Relaxed structures from a DFT study of interstitial N at the metastable form of the coincidence interface of Si-terminated NiSi2(111) with O-terminated α-quartz SiO2(0001)

They can include metastable forms and reference structures, such as a clean host or a free molecule. Learned potentials proposed many of the starting structures, and made any amorphous part.

A periodic cell (NNi37O48Si94), relaxed in r2SCAN with the first 33 atoms held:
180
Lattice="9.52 3.2978 0 -7.616 6.5957 0 -0.1649 -0.3403 27.5244" pbc="T T T"
Si -4.725 6.438 22.574
Si 0.007 7.894 22.567
Si -1.216 3.281 22.749
Si 3.422 4.505 22.912
O 3.299 1.285 23.177
O 0.062 6.481 23.345
O -1.65 4.631 23.546
O 7.673 2.518 23.643
O -0.281 2.346 23.702
O 2.869 5.795 23.733
O -5.008 5.403 23.787
O 3.897 3.492 24.135
Si -0.904 5.771 24.498
Si 3.814 1.872 24.638
Si 0.181 2.374 25.287
Si 2.185 5.782 25.254
Si 0.182 8.958 25.283
Si -5.48 5.61 25.359
Si 5.989 5.664 25.499
Ni -1.783 7.681 25.869
Ni 2.107 1.283 26.104
Ni 4.049 4.513 26.11
Ni 0.314 4.602 26.08
Ni -1.708 1.211 26.214
Ni 2.094 7.889 26.163
Ni -3.618 4.494 26.277
Si 0.221 0.179 26.719
Si 5.904 3.304 26.705
Si 3.986 6.716 26.737
Si 2.149 3.438 26.804
Si -1.619 3.474 26.782
Si -3.626 6.698 26.785
Si 0.19 6.78 26.765
Si -1.565 8.131 0.689
Si 2.281 1.596 0.826
Si 4.185 4.821 0.813
Si 0.409 4.887 0.814
Si -1.532 1.586 0.891
Si -3.393 4.91 0.93
Si 2.268 8.184 0.863
Ni 6.09 3.722 1.601
Ni 4.194 7.043 1.597
Ni 0.344 7.088 1.638
Ni 0.372 0.496 1.655
Ni -1.489 3.786 1.674
Ni 2.291 3.78 1.691
Ni -3.446 7.099 1.682
Si 6.102 5.948 2.34
Si 0.391 2.681 2.401
Si 4.185 2.678 2.403
Si -5.351 5.966 2.366
Si -1.535 5.994 2.399
Si 2.261 5.99 2.355
Si 0.375 9.271 2.378
Si 6.076 3.753 3.916
Si 0.34 7.08 3.94
Si 4.161 7.067 3.919
Si 0.351 0.494 3.96
Si -1.537 3.789 3.962
Si 2.276 3.777 3.972
Si -3.461 7.087 3.969
Ni 0.362 2.695 4.741
Ni -5.38 5.965 4.717
Ni -1.566 5.991 4.743
Ni 2.247 5.991 4.693
Ni 6.07 5.955 4.663
Ni 0.36 9.269 4.724
Ni 4.183 2.68 4.753
Si -1.549 1.578 5.462
Si 2.263 1.58 5.483
Si -3.468 4.857 5.456
Si 0.348 4.903 5.491
Si 4.151 4.889 5.452
Si -1.539 8.183 5.534
Si 2.245 8.167 5.519
Si 2.232 5.994 7.035
Si 6.042 5.963 6.998
Si 0.345 2.701 7.056
Si 4.165 2.679 7.074
Si -5.395 5.98 7.065
Si -1.59 6.01 7.067
Si 0.352 9.269 7.062
Ni 4.129 4.886 7.746
Ni -1.565 1.583 7.761
Ni 2.247 1.6 7.784
Ni -3.499 4.849 7.753
Ni 0.322 4.931 7.797
Ni -1.543 8.195 7.878
Ni 2.228 8.156 7.866
Si -1.585 3.784 8.523
Si 0.357 0.498 8.563
Si 2.229 3.791 8.571
Si 6.038 3.816 8.579
Si 4.134 7.046 8.617
Si -3.479 7.072 8.553
Si 0.316 7.13 8.747
Si -1.528 1.606 10.104
Si -3.546 4.822 10.12
Si 4.089 4.837 10.102
Si 0.287 4.967 10.121
Si 2.332 1.648 10.262
Si 2.235 8.22 10.271
Si -1.645 8.309 10.333
Ni 0.388 0.528 10.797
Ni -1.593 3.813 10.778
Ni 2.09 3.91 10.811
Ni 6.083 3.971 10.815
Ni -3.471 6.97 10.78
Ni 4.131 7.058 10.89
Ni 0.361 7.205 11.103
Ni 4.091 2.719 11.363
Si -1.626 6.006 11.477
Si 0.344 2.693 11.572
Si -5.36 6.019 11.598
Si 2.216 6.009 11.608
Si 7.942 2.91 11.695
Si 6.082 6.055 11.753
Ni 4.051 4.975 12.482
N -0.58 6.405 12.738
Si -1.366 3.21 13.093
Si 3.757 2.841 13.531
Si 8.091 4.128 13.748
Si -0.675 5.33 14.025
Si 3.939 6.347 14.12
O 4.707 1.824 14.423
O 2.363 2.897 14.434
O -0.129 0.16 14.508
O 2.956 7.596 14.478
O 6.847 4.207 14.837
O 0.735 5.025 14.783
O -1.735 5.996 15.058
O 5.225 6.462 15.11
Si 2.193 8.744 15.374
Si 1.615 3.87 15.495
Si -2.553 7.3 15.555
Si 6.254 5.383 15.794
O 0.835 8.12 15.978
O -3.913 6.693 16.17
O -2.026 2.969 16.324
O 2.774 4.699 16.295
O 0.642 2.992 16.465
O -6.37 5.901 16.577
O -1.684 8.011 16.725
O 5.377 4.644 16.925
Si -0.169 8.221 17.245
Si -0.753 3.171 17.304
Si -4.95 6.19 17.282
Si 3.865 4.591 17.5
O -0.747 4.659 17.909
O 7.552 3.052 17.987
O -4.476 4.827 18.042
O 3.633 3.184 18.22
O 0.263 7.067 18.288
O 2.463 0.772 18.359
O -0.926 2.105 18.49
O 3.676 5.855 18.474
Si -0.294 5.744 19.017
Si 3.017 2.039 19.176
Si 7.932 4.091 19.163
Si 4.315 7.18 19.151
O -1.619 6.134 19.848
O 3.101 8.016 19.781
O 1.736 2.642 19.941
O 0.91 5.157 19.935
O -0.457 0.182 20.11
O 4.226 1.57 20.131
O 6.615 4.443 20.051
O -4.147 3.428 20.285
Si 1.129 3.827 20.848
Si 2.338 8.961 20.832
Si -2.449 7.073 20.86
Si 5.903 5.441 21.122
O -0.347 3.5 21.405
O -3.431 6.058 21.669
O -6.08 6.468 21.7
O -1.382 7.936 21.731
O 1.332 8.009 21.661
O 4.64 4.764 21.886
O 2.158 3.994 22.069
O -2.576 2.559 22.276

A periodic cell (NNi37O48Si94), relaxed in r2SCAN with the first 33 atoms held:
180
Lattice="9.52 3.2978 0 -7.616 6.5957 0 -0.1649 -0.3403 27.5244" pbc="T T T"
Si -4.725 6.438 22.574
Si 0.007 7.894 22.567
Si -1.216 3.281 22.749
Si 3.422 4.505 22.912
O 3.299 1.285 23.177
O 0.062 6.481 23.345
O -1.65 4.631 23.546
O 7.673 2.518 23.643
O -0.281 2.346 23.702
O 2.869 5.795 23.733
O -5.008 5.403 23.787
O 3.897 3.492 24.135
Si -0.904 5.771 24.498
Si 3.814 1.872 24.638
Si 0.181 2.374 25.287
Si 2.185 5.782 25.254
Si 0.182 8.958 25.283
Si -5.48 5.61 25.359
Si 5.989 5.664 25.499
Ni -1.783 7.681 25.869
Ni 2.107 1.283 26.104
Ni 4.049 4.513 26.11
Ni 0.314 4.602 26.08
Ni -1.708 1.211 26.214
Ni 2.094 7.889 26.163
Ni -3.618 4.494 26.277
Si 0.221 0.179 26.719
Si 5.904 3.304 26.705
Si 3.986 6.716 26.737
Si 2.149 3.438 26.804
Si -1.619 3.474 26.782
Si -3.626 6.698 26.785
Si 0.19 6.78 26.765
Si -1.549 8.139 0.686
Si 2.293 1.602 0.826
Si 4.198 4.827 0.813
Si 0.423 4.895 0.815
Si -1.516 1.594 0.892
Si -3.376 4.918 0.932
Si 2.283 8.193 0.863
Ni 6.106 3.731 1.603
Ni 0.362 7.096 1.641
Ni 4.21 7.05 1.598
Ni 0.388 0.504 1.664
Ni -1.469 3.794 1.681
Ni 2.307 3.787 1.689
Ni -3.423 7.113 1.678
Si 6.121 5.957 2.343
Si 0.414 2.69 2.409
Si 4.203 2.69 2.409
Si -5.326 5.977 2.359
Si -1.515 6.004 2.401
Si 2.279 5.996 2.358
Si 0.392 9.279 2.38
Si 6.105 3.772 3.918
Si 0.37 7.097 3.942
Si 4.191 7.084 3.921
Si 0.385 0.507 3.967
Si -1.5 3.803 3.969
Si 2.307 3.795 3.971
Si -3.42 7.112 3.964
Ni -5.326 5.987 4.698
Ni -1.53 6.007 4.747
Ni 2.276 6.005 4.698
Ni 6.103 5.975 4.667
Ni 0.388 9.286 4.729
Ni 0.408 2.707 4.755
Ni 4.213 2.706 4.76
Si -1.514 1.599 5.463
Si 2.311 1.59 5.502
Si -3.428 4.877 5.466
Si 0.38 4.916 5.501
Si 4.187 4.911 5.461
Si -1.512 8.201 5.537
Si 2.295 8.194 5.486
Si -5.323 6.009 7.048
Si 2.263 6.016 7.04
Si 6.093 5.983 7.005
Si 0.399 2.718 7.073
Si 4.206 2.709 7.087
Si -1.546 6.036 7.077
Si 0.383 9.287 7.067
Ni 4.17 4.927 7.75
Ni -1.516 1.603 7.752
Ni 2.313 1.608 7.815
Ni -3.445 4.872 7.764
Ni 0.354 4.943 7.817
Ni 2.3 8.198 7.797
Ni -1.519 8.219 7.882
Si 0.406 0.513 8.557
Si -1.538 3.804 8.551
Si 2.276 3.818 8.564
Si 6.079 3.837 8.595
Si -3.409 7.079 8.637
Si 4.178 7.092 8.628
Si 0.384 7.156 8.65
Si -1.463 1.6 10.085
Si -3.443 4.864 10.117
Si 4.131 4.853 10.086
Si 0.311 5.035 10.181
Si 2.294 8.254 10.193
Si 2.422 1.666 10.275
Si -1.603 8.333 10.441
Ni 0.44 0.545 10.791
Ni -1.544 3.811 10.809
Ni 2.133 3.939 10.793
Ni 6.119 4.023 10.839
Ni -3.37 6.944 10.898
Ni 4.125 7.124 10.883
Ni 0.389 7.273 10.915
Ni 4.133 2.741 11.393
Si 0.409 2.713 11.546
Si -5.339 6.093 11.598
Si 7.984 2.888 11.698
Si -1.402 6.04 11.711
Si 2.133 6.055 11.668
Si -3.279 2.761 11.802
Ni 3.978 4.951 12.468
N 4.941 6.813 12.637
Si -1.255 3.062 13.123
Si 3.681 2.889 13.546
Si 8.043 4.066 13.77
Si -0.872 5.242 13.905
Si 3.996 6.53 14.032
O 2.256 2.956 14.389
O 2.927 7.684 14.421
O 4.598 1.893 14.495
O -0.191 0.18 14.6
O 0.611 5.093 14.617
O 6.746 4.171 14.794
O -1.799 6.107 14.902
O 5.054 6.352 15.242
Si 1.472 3.947 15.409
Si 2.153 8.735 15.398
Si -2.629 7.329 15.561
Si 6.117 5.269 15.821
O 0.797 8.075 15.973
O -3.949 6.644 16.18
O 0.461 3.052 16.326
O 2.592 4.723 16.304
O -2.193 2.874 16.391
O -6.409 5.843 16.617
O -1.72 7.96 16.74
O 5.239 4.441 16.89
Si -0.199 8.171 17.247
Si -0.866 3.143 17.273
Si -4.979 6.13 17.299
Si 3.725 4.539 17.465
O -0.875 4.628 17.894
O 7.531 3.004 17.988
O -4.482 4.768 18.036
O 3.442 3.147 18.197
O 0.238 7.002 18.27
O 2.432 0.692 18.393
O 3.658 5.808 18.449
O -0.905 2.057 18.458
Si -0.318 5.675 18.996
Si 7.946 4.051 19.148
Si 4.307 7.119 19.139
Si 2.98 1.972 19.191
O 0.919 5.036 19.833
O 3.107 7.957 19.795
O -1.581 6.089 19.903
O 1.731 2.512 20.048
O -0.43 0.14 20.074
O 4.269 1.544 20.065
O 6.647 4.41 20.062
O -4.142 3.373 20.262
Si 1.131 3.776 20.843
Si 2.35 8.928 20.825
Si -2.434 7.063 20.856
Si 5.917 5.408 21.122
O -0.352 3.505 21.407
O -3.434 6.065 21.664
O -6.077 6.444 21.695
O -1.386 7.943 21.735
O 1.33 7.997 21.659
O 4.653 4.74 21.894
O 2.156 4.024 22.054
O -2.574 2.554 22.277

A periodic cell (NNi37O48Si94), relaxed in r2SCAN with the first 33 atoms held:
180
Lattice="9.52 3.2978 0 -7.616 6.5957 0 -0.1649 -0.3403 27.5244" pbc="T T T"
Si -4.725 6.438 22.574
Si 0.007 7.894 22.567
Si -1.216 3.281 22.749
Si 3.422 4.505 22.912
O 3.299 1.285 23.177
O 0.062 6.481 23.345
O -1.65 4.631 23.546
O 7.673 2.518 23.643
O -0.281 2.346 23.702
O 2.869 5.795 23.733
O -5.008 5.403 23.787
O 3.897 3.492 24.135
Si -0.904 5.771 24.498
Si 3.814 1.872 24.638
Si 0.181 2.374 25.287
Si 2.185 5.782 25.254
Si 0.182 8.958 25.283
Si -5.48 5.61 25.359
Si 5.989 5.664 25.499
Ni -1.783 7.681 25.869
Ni 2.107 1.283 26.104
Ni 4.049 4.513 26.11
Ni 0.314 4.602 26.08
Ni -1.708 1.211 26.214
Ni 2.094 7.889 26.163
Ni -3.618 4.494 26.277
Si 0.221 0.179 26.719
Si 5.904 3.304 26.705
Si 3.986 6.716 26.737
Si 2.149 3.438 26.804
Si -1.619 3.474 26.782
Si -3.626 6.698 26.785
Si 0.19 6.78 26.765
Si -1.569 8.13 0.689
Si 2.269 1.59 0.828
Si 4.173 4.818 0.813
Si 0.399 4.883 0.815
Si -1.543 1.581 0.893
Si -3.402 4.903 0.932
Si 2.259 8.181 0.865
Ni 6.074 3.722 1.605
Ni 4.184 7.037 1.603
Ni 0.335 7.083 1.643
Ni 0.358 0.49 1.668
Ni -1.499 3.778 1.687
Ni 2.278 3.774 1.691
Ni -3.452 7.096 1.677
Si 0.382 2.674 2.414
Si 4.17 2.673 2.407
Si 6.09 5.942 2.354
Si -5.357 5.962 2.362
Si -1.546 5.988 2.402
Si 2.25 5.983 2.361
Si 0.357 9.266 2.381
Si 6.05 3.749 3.92
Si 0.321 7.073 3.944
Si 4.146 7.058 3.927
Si 0.334 0.481 3.972
Si -1.548 3.774 3.976
Si 2.256 3.769 3.974
Si -3.467 7.079 3.964
Ni 6.051 5.949 4.69
Ni -5.377 5.958 4.704
Ni -1.578 5.979 4.748
Ni 2.228 5.981 4.702
Ni 0.325 9.264 4.726
Ni 0.356 2.677 4.762
Ni 4.158 2.668 4.755
Si -1.564 1.571 5.48
Si 2.253 1.558 5.512
Si -3.479 4.853 5.478
Si 0.329 4.886 5.502
Si 4.132 4.872 5.458
Si -1.571 8.17 5.539
Si 2.231 8.171 5.482
Si 6.026 5.944 7.03
Si 2.196 5.986 7.043
Si 0.332 2.682 7.085
Si 4.136 2.658 7.085
Si -5.387 5.969 7.055
Si -1.61 5.991 7.081
Si 0.306 9.259 7.068
Ni 4.09 4.864 7.743
Ni -1.578 1.567 7.78
Ni 2.242 1.56 7.824
Ni -3.504 4.838 7.786
Ni 0.295 4.91 7.809
Ni 2.215 8.18 7.784
Ni -1.59 8.172 7.88
Si 0.335 0.482 8.595
Si -1.591 3.766 8.577
Si 2.189 3.763 8.597
Si 6.008 3.791 8.586
Si 4.094 7.044 8.552
Si -3.484 7.044 8.65
Si 0.309 7.115 8.663
Si -1.567 1.556 10.14
Si 4.042 4.79 10.089
Si -3.522 4.799 10.161
Si 0.232 4.976 10.182
Si 2.183 8.208 10.186
Si 2.329 1.604 10.301
Si -1.681 8.254 10.45
Ni 0.348 0.497 10.841
Ni -1.591 3.725 10.845
Ni 2.039 3.869 10.835
Ni 6.037 3.931 10.812
Ni 4.017 7.027 10.777
Ni -3.465 6.893 10.903
Ni 0.306 7.204 10.938
Ni 4.055 2.678 11.402
Si 0.29 2.649 11.572
Si -5.416 5.943 11.552
Si 5.894 6.074 11.613
Si 7.887 2.838 11.742
Si -1.499 5.954 11.731
Si 2.092 6.035 11.705
Ni 3.879 4.933 12.388
Si -1.669 3.146 13.248
N -3.431 3.415 13.221
Si 3.67 2.922 13.579
Si 8.101 4.038 13.826
Si -0.894 5.221 13.944
Si 4.48 6.466 13.935
O 3.412 7.731 14.238
O 2.229 2.956 14.39
O -0.085 0.053 14.492
O 4.607 1.957 14.549
O 0.596 5.095 14.642
O 6.864 4.074 14.926
O -1.891 6.103 14.86
Si 2.682 8.788 15.255
Si 1.451 3.927 15.434
O 4.933 6.042 15.439
Si -2.317 7.492 15.577
Si 6.125 5.083 15.97
O -5.653 6.214 16.067
O -0.976 8.129 16.186
O 0.398 3.026 16.3
O 1.655 8.101 16.307
O 2.577 4.626 16.363
O -2.253 2.795 16.522
O -3.285 7.036 16.785
O 5.263 4.208 17.029
Si 0.289 8.217 17.178
Si -0.881 3.145 17.308
Si -4.651 6.355 17.312
Si 3.733 4.546 17.509
O -0.879 4.661 17.857
O 7.774 3.027 17.978
O -4.42 4.933 18.068
O 0.302 6.996 18.229
O 3.743 5.946 18.302
O 2.339 0.806 18.368
O 3.356 3.309 18.447
O -0.838 2.122 18.55
Si -0.291 5.692 18.96
Si 4.333 7.22 19.091
Si 7.998 4.092 19.179
Si 2.928 2.006 19.269
O 3.086 8.012 19.739
O 0.933 5.003 19.788
O -1.534 6.123 19.89
O 6.632 4.443 20.005
O 4.243 1.503 20.062
O -0.462 0.192 20.205
O 1.681 2.441 20.182
O -4.173 3.407 20.248
Si 2.344 8.929 20.834
Si 1.117 3.785 20.855
Si -2.424 7.057 20.852
Si 5.904 5.43 21.089
O -0.368 3.568 21.42
O -3.418 6.062 21.677
O -6.068 6.419 21.702
O -1.389 7.95 21.74
O 1.338 7.97 21.661
O 4.654 4.753 21.889
O 2.145 4.06 22.058
O -2.57 2.558 22.245

A periodic cell (NNi37O48Si94), relaxed in r2SCAN with the first 33 atoms held:
180
Lattice="9.52 3.2978 0 -7.616 6.5957 0 -0.1649 -0.3403 27.5244" pbc="T T T"
Si -4.725 6.438 22.574
Si 0.007 7.894 22.567
Si -1.216 3.281 22.749
Si 3.422 4.505 22.912
O 3.299 1.285 23.177
O 0.062 6.481 23.345
O -1.65 4.631 23.546
O 7.673 2.518 23.643
O -0.281 2.346 23.702
O 2.869 5.795 23.733
O -5.008 5.403 23.787
O 3.897 3.492 24.135
Si -0.904 5.771 24.498
Si 3.814 1.872 24.638
Si 0.181 2.374 25.287
Si 2.185 5.782 25.254
Si 0.182 8.958 25.283
Si -5.48 5.61 25.359
Si 5.989 5.664 25.499
Ni -1.783 7.681 25.869
Ni 2.107 1.283 26.104
Ni 4.049 4.513 26.11
Ni 0.314 4.602 26.08
Ni -1.708 1.211 26.214
Ni 2.094 7.889 26.163
Ni -3.618 4.494 26.277
Si 0.221 0.179 26.719
Si 5.904 3.304 26.705
Si 3.986 6.716 26.737
Si 2.149 3.438 26.804
Si -1.619 3.474 26.782
Si -3.626 6.698 26.785
Si 0.19 6.78 26.765
Si -1.528 8.099 0.689
Si 2.321 1.555 0.828
Si 0.446 4.844 0.818
Si 4.226 4.777 0.814
Si -1.486 1.541 0.893
Si -3.347 4.865 0.932
Si 2.307 8.138 0.866
Ni 6.14 3.677 1.605
Ni 4.241 6.993 1.595
Ni 0.419 0.446 1.664
Ni -1.444 3.735 1.683
Ni 2.339 3.73 1.695
Ni 0.39 7.037 1.651
Ni -3.391 7.054 1.684
Si 0.443 2.628 2.408
Si 4.24 2.629 2.414
Si -5.293 5.911 2.361
Si -1.483 5.939 2.413
Si 2.314 5.936 2.362
Si 6.15 5.894 2.353
Si 0.427 9.216 2.391
Si 6.163 3.672 3.925
Si 4.243 6.979 3.919
Si 0.438 0.405 3.968
Si -1.457 3.7 3.974
Si 2.358 3.695 3.979
Si -3.365 7.012 3.972
Si 0.418 6.993 3.954
Ni -5.271 5.872 4.696
Ni 2.332 5.902 4.704
Ni 6.148 5.866 4.683
Ni 0.452 9.176 4.748
Ni 0.452 2.603 4.751
Ni 4.274 2.605 4.769
Ni -1.481 5.894 4.769
Si -1.46 1.488 5.476
Si 2.361 1.477 5.475
Si -3.376 4.756 5.495
Si 0.444 4.803 5.506
Si 4.238 4.803 5.491
Si -1.449 8.086 5.547
Si 2.362 8.073 5.516
Si -5.239 5.841 7.04
Si 6.164 5.829 7.026
Si 2.348 5.875 7.049
Si 0.47 2.574 7.071
Si 4.295 2.564 7.093
Si -1.461 5.871 7.097
Si 0.484 9.135 7.089
Ni -1.432 1.448 7.769
Ni 2.391 1.444 7.758
Ni -3.365 4.701 7.815
Ni 0.455 4.795 7.817
Ni 4.234 4.771 7.802
Ni 2.409 8.035 7.845
Ni -1.421 8.059 7.895
Si 0.492 0.356 8.58
Si -1.419 3.634 8.581
Si 2.339 3.642 8.608
Si 6.183 3.688 8.582
Si -3.324 6.913 8.59
Si 4.271 6.921 8.728
Si 0.484 6.989 8.683
Si -1.385 1.427 10.139
Si 2.486 1.437 10.096
Si 4.228 4.684 10.133
Si -3.361 4.656 10.195
Si 0.414 4.837 10.195
Si 2.434 8.079 10.248
Si -1.512 8.114 10.399
Ni 0.558 0.367 10.835
Ni -1.434 3.634 10.822
Ni 6.182 3.757 10.806
Ni -3.31 6.77 10.828
Ni 2.224 3.747 10.854
Ni 0.514 7.094 10.949
Ni 4.291 6.938 11.12
Ni 4.166 2.518 11.374
Si 6.299 5.822 11.691
Si -5.195 5.86 11.7
Si -1.338 5.87 11.659
Si 2.257 5.868 11.708
Si 8.06 2.734 11.754
Si 0.913 2.194 12.067
N 2.549 2.471 12.507
Ni 4.184 4.866 12.455
Si -1.091 2.971 13.056
Si 4.099 6.753 13.589
Si 3.558 3.093 13.783
Si 8.064 4.032 13.807
Si -0.875 5.201 13.884
O 4.547 1.888 14.373
O 2.948 7.643 14.358
O -0.146 0.166 14.62
O -4.155 3.369 14.642
O 0.589 5.156 14.635
O 6.792 4.256 14.837
O -1.843 6.113 14.792
O 2.484 3.259 15.012
Si 2.213 8.694 15.376
Si -2.642 7.359 15.457
Si 6.021 5.494 15.586
Si 1.341 4.152 15.685
O 0.848 8.074 15.972
O -3.921 6.657 16.136
O 0.243 3.132 16.324
O 4.818 4.811 16.416
O -2.417 3.002 16.475
O -6.333 5.778 16.593
O -1.698 8.004 16.603
O 2.14 5.026 16.799
Si -0.209 8.209 17.194
Si -1.051 3.218 17.308
Si -4.933 6.182 17.283
Si 3.594 4.722 17.476
O 7.458 3.049 17.944
O -0.971 4.692 17.947
O 3.586 3.245 18.125
O -4.41 4.879 18.11
O 2.46 0.817 18.296
O 0.183 7.063 18.258
O -1.022 2.107 18.467
O 3.836 5.851 18.584
Si -0.356 5.745 19.007
Si 3.023 2.089 19.109
Si 7.896 4.062 19.132
Si 4.411 7.212 19.217
O 3.168 8.008 19.843
O 1.751 2.65 19.925
O 0.875 5.13 19.87
O -1.61 6.17 19.911
O -0.438 0.143 20.012
O 4.247 1.62 20.06
O 6.614 4.401 20.079
O -4.042 3.464 20.346
Si 1.124 3.832 20.823
Si 2.344 8.971 20.827
Si -2.465 7.134 20.858
Si 5.927 5.424 21.143
O -0.344 3.502 21.405
O -3.456 6.099 21.635
O 1.312 8.025 21.639
O -6.109 6.49 21.73
O -1.41 7.972 21.77
O 4.643 4.774 21.894
O 2.158 4.023 22.044
O -2.556 2.512 22.311

A periodic cell (NNi37O48Si94), relaxed in r2SCAN with the first 33 atoms held:
180
Lattice="9.52 3.2978 0 -7.616 6.5957 0 -0.1649 -0.3403 27.5244" pbc="T T T"
Si -4.725 6.438 22.574
Si 0.007 7.894 22.567
Si -1.216 3.281 22.749
Si 3.422 4.505 22.912
O 3.299 1.285 23.177
O 0.062 6.481 23.345
O -1.65 4.631 23.546
O 7.673 2.518 23.643
O -0.281 2.346 23.702
O 2.869 5.795 23.733
O -5.008 5.403 23.787
O 3.897 3.492 24.135
Si -0.904 5.771 24.498
Si 3.814 1.872 24.638
Si 0.181 2.374 25.287
Si 2.185 5.782 25.254
Si 0.182 8.958 25.283
Si -5.48 5.61 25.359
Si 5.989 5.664 25.499
Ni -1.783 7.681 25.869
Ni 2.107 1.283 26.104
Ni 4.049 4.513 26.11
Ni 0.314 4.602 26.08
Ni -1.708 1.211 26.214
Ni 2.094 7.889 26.163
Ni -3.618 4.494 26.277
Si 0.221 0.179 26.719
Si 5.904 3.304 26.705
Si 3.986 6.716 26.737
Si 2.149 3.438 26.804
Si -1.619 3.474 26.782
Si -3.626 6.698 26.785
Si 0.19 6.78 26.765
Si -1.554 8.129 0.689
Si 2.287 1.588 0.827
Si 4.191 4.814 0.816
Si 0.414 4.883 0.817
Si -1.526 1.58 0.892
Si -3.38 4.903 0.932
Si 2.276 8.178 0.866
Ni 6.096 3.719 1.609
Ni 4.207 7.036 1.599
Ni 0.354 7.083 1.649
Ni 0.378 0.488 1.661
Ni -1.48 3.777 1.691
Ni 2.295 3.77 1.692
Ni -3.43 7.096 1.678
Si 0.402 2.67 2.415
Si 4.192 2.672 2.409
Si 6.111 5.94 2.357
Si -5.336 5.962 2.357
Si -1.524 5.987 2.408
Si 2.274 5.98 2.354
Si 0.382 9.267 2.386
Si 6.09 3.745 3.926
Si 4.183 7.058 3.924
Si 0.369 0.479 3.966
Si -1.518 3.771 3.981
Si 2.289 3.762 3.976
Si -3.431 7.082 3.966
Si 0.357 7.069 3.951
Ni 6.081 5.942 4.695
Ni -5.342 5.963 4.693
Ni 2.27 5.975 4.689
Ni 0.372 9.261 4.738
Ni 0.386 2.668 4.767
Ni 4.195 2.671 4.758
Ni -1.544 5.976 4.759
Si -1.533 1.569 5.488
Si 2.292 1.559 5.509
Si -3.449 4.849 5.475
Si 0.374 4.882 5.489
Si 4.165 4.868 5.478
Si -1.531 8.172 5.541
Si 2.282 8.161 5.479
Si 6.061 5.94 7.037
Si -5.34 5.971 7.044
Si 2.258 5.972 7.032
Si 0.379 2.675 7.088
Si 4.185 2.657 7.092
Si -1.564 5.987 7.089
Si 0.37 9.258 7.074
Ni -1.543 1.572 7.798
Ni 2.295 1.561 7.82
Ni -3.471 4.836 7.776
Ni 0.36 4.907 7.788
Ni 4.132 4.858 7.779
Ni 2.289 8.153 7.78
Ni -1.533 8.177 7.879
Si 0.385 0.47 8.553
Si 2.226 3.745 8.641
Si -1.543 3.782 8.551
Si 6.059 3.788 8.609
Si -3.433 7.039 8.646
Si 4.159 7.032 8.615
Si 0.373 7.104 8.626
Si 4.082 4.752 10.119
Si 0.316 4.992 10.15
Si -1.502 1.583 10.158
Si -3.478 4.792 10.154
Si 2.308 8.167 10.17
Si 2.362 1.575 10.341
Si -1.607 8.253 10.4
Ni 0.424 0.439 10.767
Ni -1.504 3.826 10.798
Ni 2.038 3.815 10.904
Ni 6.118 3.915 10.851
Ni -3.402 6.896 10.896
Ni 4.148 6.992 10.887
Ni 0.401 7.203 10.889
Ni 4.115 2.669 11.383
Si -5.35 5.934 11.614
Si 2.15 5.996 11.628
Si 0.258 2.52 11.713
Si 7.989 2.792 11.707
Si -1.416 6.035 11.689
Si 6.04 6.001 11.721
Ni 3.988 4.929 12.436
Si -1.761 3.454 13.077
N -0.554 2.197 13.264
Si 3.678 2.927 13.525
Si 8.353 3.964 13.749
Si -0.898 5.425 13.911
Si 3.946 6.214 14.106
O 2.247 2.928 14.354
O 0.571 5.014 14.542
O 0.023 -0.084 14.553
O 4.641 2.067 14.558
O 2.904 7.354 14.573
O 7.068 4.282 14.753
O -1.614 6.396 14.958
O 5.262 6.399 15.034
Si 1.471 3.922 15.366
Si 2.242 8.537 15.475
Si -2.572 7.505 15.617
Si 6.287 5.322 15.728
O 0.843 8.029 16.091
O 2.648 4.733 16.196
O -3.858 6.7 16.167
O -2.137 2.972 16.434
O 0.528 3.067 16.379
O -6.272 5.708 16.63
O 5.297 4.495 16.706
O -1.711 8.123 16.84
Si -0.803 3.229 17.31
Si -4.885 6.183 17.295
Si -0.174 8.268 17.328
Si 3.808 4.601 17.355
O -0.763 4.742 17.863
O 7.619 3.149 17.95
O -4.346 4.899 18.137
O 3.548 3.253 18.182
O 2.442 0.82 18.286
O 3.76 5.924 18.275
O 0.206 7.154 18.431
O -0.878 2.19 18.538
Si -0.302 5.751 19.042
Si 3.023 2.058 19.136
Si 4.351 7.183 19.113
Si 7.99 4.145 19.169
O 3.105 7.975 19.753
O 0.925 5.111 19.892
O -1.614 6.062 19.915
O 4.272 1.555 20.031
O 1.768 2.603 19.981
O -0.403 0.183 20.08
O 6.663 4.442 20.062
O -4.173 3.373 20.273
Si 1.135 3.806 20.845
Si -2.445 7.074 20.848
Si 2.353 8.934 20.808
Si 5.91 5.418 21.126
O -0.342 3.492 21.404
O 1.322 8.009 21.64
O -3.441 6.077 21.657
O -6.072 6.434 21.689
O -1.386 7.943 21.726
O 4.652 4.731 21.89
O 2.153 4.01 22.068
O -2.581 2.567 22.279
